Relaxed surfaces of Sr2BiV3O11 (P-1)

Miller indices refer to the conventional cell with roughly a = 7.1 Å, b = 7.1 Å, c = 10.4 Å, alpha = 99.2°, beta = 95.9°, gamma = 92.9°. A slab's termination, or an adsorbate's site, needn't be the most stable one. Unless it was free, the lattice is the bulk crystal's, which may come from another functional.

A (001) slab with H added as an adsorbate (2 Bi, 1 H, 22 O, 4 Sr and 6 V atoms, net moment 1 μB), relaxed in r2SCAN with the first 22 atoms held:
35
Lattice="6.984 0 0 -0.3107 7.0025 0 0 0 24.8928" pbc="T T F"
O 6.068 5.017 6.592
O 4.641 0.167 7.343
Bi 2.445 0.255 7.504
O 3.139 2.605 7.74
Sr 5.576 2.753 7.736
O 2.066 5.115 7.78
V 5.614 6.029 7.823
O 0.22 0.109 8.357
V 2.184 3.674 8.638
O 0.719 2.922 8.858
O 5.126 4.936 9.019
O 2.832 0.423 9.587
O 5.077 2.159 10.2
O 2.734 3.888 10.347
V 4.018 0.965 10.738
Sr 0.458 0.967 10.866
O 0.602 5.575 11.112
O 4.735 6.806 11.281
Sr 5.189 4.412 11.527
V 1.63 4.414 11.655
O 2.914 1.49 12.046
O 0.57 3.219 12.193
O 2.75 4.99 12.862
O 0.686 0.513 13.465
O 4.755 2.685 13.552
V 3.336 1.783 13.807
O 5.645 5.305 13.964
Sr -0.066 2.736 14.614
V -0.22 6.423 14.606
O 3.763 0.274 14.813
O 2.347 2.818 14.827
Bi 3.122 4.962 14.933
H 4.675 0.373 15.215
O 1.057 5.36 15.29
O 6.286 0.443 15.703

A (001) slab with H added as an adsorbate (2 Bi, 1 H, 22 O, 4 Sr and 6 V atoms, net moment 1 μB), relaxed in r2SCAN with the first 22 atoms held:
35
Lattice="6.984 0 0 -0.3107 7.0025 0 0 0 24.8928" pbc="T T F"
O 6.068 5.017 6.592
O 4.641 0.167 7.343
Bi 2.445 0.255 7.504
O 3.139 2.605 7.74
Sr 5.576 2.753 7.736
O 2.066 5.115 7.78
V 5.614 6.029 7.823
O 0.22 0.109 8.357
V 2.184 3.674 8.638
O 0.719 2.922 8.858
O 5.126 4.936 9.019
O 2.832 0.423 9.587
O 5.077 2.159 10.2
O 2.734 3.888 10.347
V 4.018 0.965 10.738
Sr 0.458 0.967 10.866
O 0.602 5.575 11.112
O 4.735 6.806 11.281
Sr 5.189 4.412 11.527
V 1.63 4.414 11.655
O 2.914 1.49 12.046
O 0.57 3.219 12.193
O 2.812 4.951 12.828
O 0.616 0.525 13.441
O 4.865 2.456 13.57
V 3.418 1.671 13.779
O 5.584 5.188 13.998
V -0.227 6.361 14.542
Sr 0.033 2.799 14.612
O 3.671 0.247 14.691
O 2.468 2.758 14.698
Bi 3.164 5.056 14.908
O 1.045 5.259 15.221
H 5.351 0.51 15.677
O 6.314 0.514 15.82

A (001) slab (2 Bi, 22 O, 4 Sr and 6 V atoms), relaxed in HSE06+D4 with the first 22 atoms held:
34
Lattice="6.984 0 0 -0.3107 7.0025 0 0 0 24.8928" pbc="T T F"
O 6.068 5.017 6.592
O 4.641 0.167 7.343
Bi 2.445 0.255 7.504
O 3.139 2.605 7.74
Sr 5.576 2.753 7.736
O 2.066 5.115 7.78
V 5.614 6.029 7.823
O 0.22 0.109 8.357
V 2.184 3.674 8.638
O 0.719 2.922 8.858
O 5.126 4.936 9.019
O 2.832 0.423 9.587
O 5.077 2.159 10.2
O 2.734 3.888 10.347
V 4.018 0.965 10.738
Sr 0.458 0.967 10.866
O 0.602 5.575 11.112
O 4.735 6.806 11.281
Sr 5.189 4.412 11.527
V 1.63 4.414 11.655
O 2.914 1.49 12.046
O 0.57 3.219 12.193
O 2.806 4.963 12.784
O 0.491 0.424 13.354
O 4.918 2.447 13.542
V 3.461 1.71 13.745
O 5.402 5.289 14.019
V 6.688 6.342 14.541
O 3.553 0.275 14.596
Sr 0.078 2.583 14.629
O 2.505 2.771 14.619
Bi 3.174 5.148 14.854
O 0.988 5.209 15.003
O 6.568 0.34 15.769

A (001) slab with H added as an adsorbate (2 Bi, 1 H, 22 O, 4 Sr and 6 V atoms, net moment 1 μB), relaxed in HSE06+D4 with the first 22 atoms held:
35
Lattice="6.984 0 0 -0.3107 7.0025 0 0 0 24.8928" pbc="T T F"
O 6.068 5.017 6.592
O 4.641 0.167 7.343
Bi 2.445 0.255 7.504
O 3.139 2.605 7.74
Sr 5.576 2.753 7.736
O 2.066 5.115 7.78
V 5.614 6.029 7.823
O 0.22 0.109 8.357
V 2.184 3.674 8.638
O 0.719 2.922 8.858
O 5.126 4.936 9.019
O 2.832 0.423 9.587
O 5.077 2.159 10.2
O 2.734 3.888 10.347
V 4.018 0.965 10.738
Sr 0.458 0.967 10.866
O 0.602 5.575 11.112
O 4.735 6.806 11.281
Sr 5.189 4.412 11.527
V 1.63 4.414 11.655
O 2.914 1.49 12.046
O 0.57 3.219 12.193
O 2.734 4.995 12.843
O 0.659 0.502 13.441
O 4.75 2.69 13.547
V 3.341 1.788 13.8
O 5.643 5.32 13.933
Sr -0.069 2.696 14.588
V -0.233 6.417 14.573
O 3.751 0.283 14.805
O 2.344 2.83 14.799
Bi 3.085 4.96 14.909
H 4.663 0.363 15.191
O 1.047 5.367 15.253
O 6.291 0.424 15.67
